Relaxed structures: R-3m Sb2Te3(0001) on R-3m B(10-11)

4 cells of Sb2Te3(0001) on 3 of B(10-11), with [11-20] along [2-31-1]; the film is strained by +2.8% and −1.0% in the plane and −1.1% along its normal. The learned potential PET-MAD placed the film on the substrate, for up to three pairs of terminations. DFT then relaxed up to 6 Å on each side of the interface, with the rest of the substrate held and the rest of the film rigid, and the same atoms of each slab alone.

The strained slab of R-3m Sb2Te3(0001) alone (24 Sb and 36 Te atoms), relaxed in r2SCAN+rVV10:
60
Lattice="-7.344 -4.4025 0 7.344 -4.4025 0 0 0 40.96" pbc="T T F"
Te -0.619 -7.598 6.584
Te -4.288 -5.401 6.587
Te 3.055 -5.397 6.587
Te -0.62 -3.195 6.586
Sb 0.578 -5.397 8.258
Sb -3.095 -3.195 8.26
Sb 4.251 -3.196 8.261
Sb 0.577 -0.992 8.26
Te 1.761 -7.595 10.218
Te -1.911 -5.394 10.221
Te 5.431 -5.396 10.221
Te 1.76 -3.195 10.22
Sb -0.74 -7.595 12.17
Sb -4.412 -5.394 12.17
Sb 2.932 -5.394 12.17
Sb -0.74 -3.192 12.17
Te 0.465 -5.397 13.854
Te -3.207 -3.196 13.854
Te 4.137 -3.196 13.854
Te 0.465 -0.995 13.854
Te 1.768 -7.595 16.843
Te -1.904 -5.393 16.843
Te 5.44 -5.393 16.843
Te 1.768 -3.192 16.843
Sb -0.697 -7.594 18.524
Sb -4.369 -5.392 18.524
Sb 2.975 -5.392 18.524
Sb -0.697 -3.191 18.524
Te 0.509 -5.395 20.482
Te -3.163 -3.193 20.482
Te 4.181 -3.193 20.482
Te 0.509 -0.992 20.482
Sb 1.708 -7.595 22.441
Sb -1.964 -5.394 22.441
Sb 5.38 -5.394 22.441
Sb 1.708 -3.192 22.441
Te -0.759 -7.598 24.124
Te -4.431 -5.397 24.124
Te 2.913 -5.397 24.124
Te -0.759 -3.196 24.124
Te 0.544 -5.393 27.113
Te -3.128 -3.192 27.113
Te 4.216 -3.192 27.113
Te 0.544 -0.991 27.113
Sb 1.751 -7.594 28.794
Sb -1.921 -5.392 28.794
Sb 5.423 -5.392 28.794
Sb 1.751 -3.191 28.794
Te -0.752 -7.594 30.744
Te -4.425 -5.392 30.744
Te 2.92 -5.392 30.744
Te -0.753 -3.191 30.744
Sb 0.435 -5.389 32.702
Sb -3.237 -3.188 32.702
Sb 4.107 -3.188 32.702
Sb 0.435 -0.987 32.702
Te 1.626 -7.597 34.376
Te -2.046 -5.395 34.376
Te 5.298 -5.395 34.376
Te 1.627 -3.194 34.376
